Relaxed crystal structures

MgFeC2 (Amm2), relaxed in r2SCAN:
{"group": "Amm2", "cell": {"a": 3.24, "b": 4.495, "c": 5.804}, "sites": [["Mg", "2a", 0, 0, 0], ["Fe", "2b", 0.5, 0, 0.3952], ["C", "4e", 0.5, 0.152, 0.7099]]}

HoFeC2 (Amm2), relaxed in PBEsol:
{"group": "Amm2", "cell": {"a": 3.545, "b": 4.491, "c": 5.823}, "sites": [["Ho", "2a", 0, 0, 0], ["Fe", "2b", 0.5, 0, 0.3923], ["C", "4e", 0.5, 0.1566, 0.7067]]}

MgFeC2 (Amm2), relaxed in PBEsol:
{"group": "Amm2", "cell": {"a": 3.243, "b": 4.43, "c": 5.674}, "sites": [["Mg", "2a", 0, 0, 0], ["Fe", "2b", 0.5, 0, 0.3812], ["C", "4e", 0.5, 0.1561, 0.703]]}
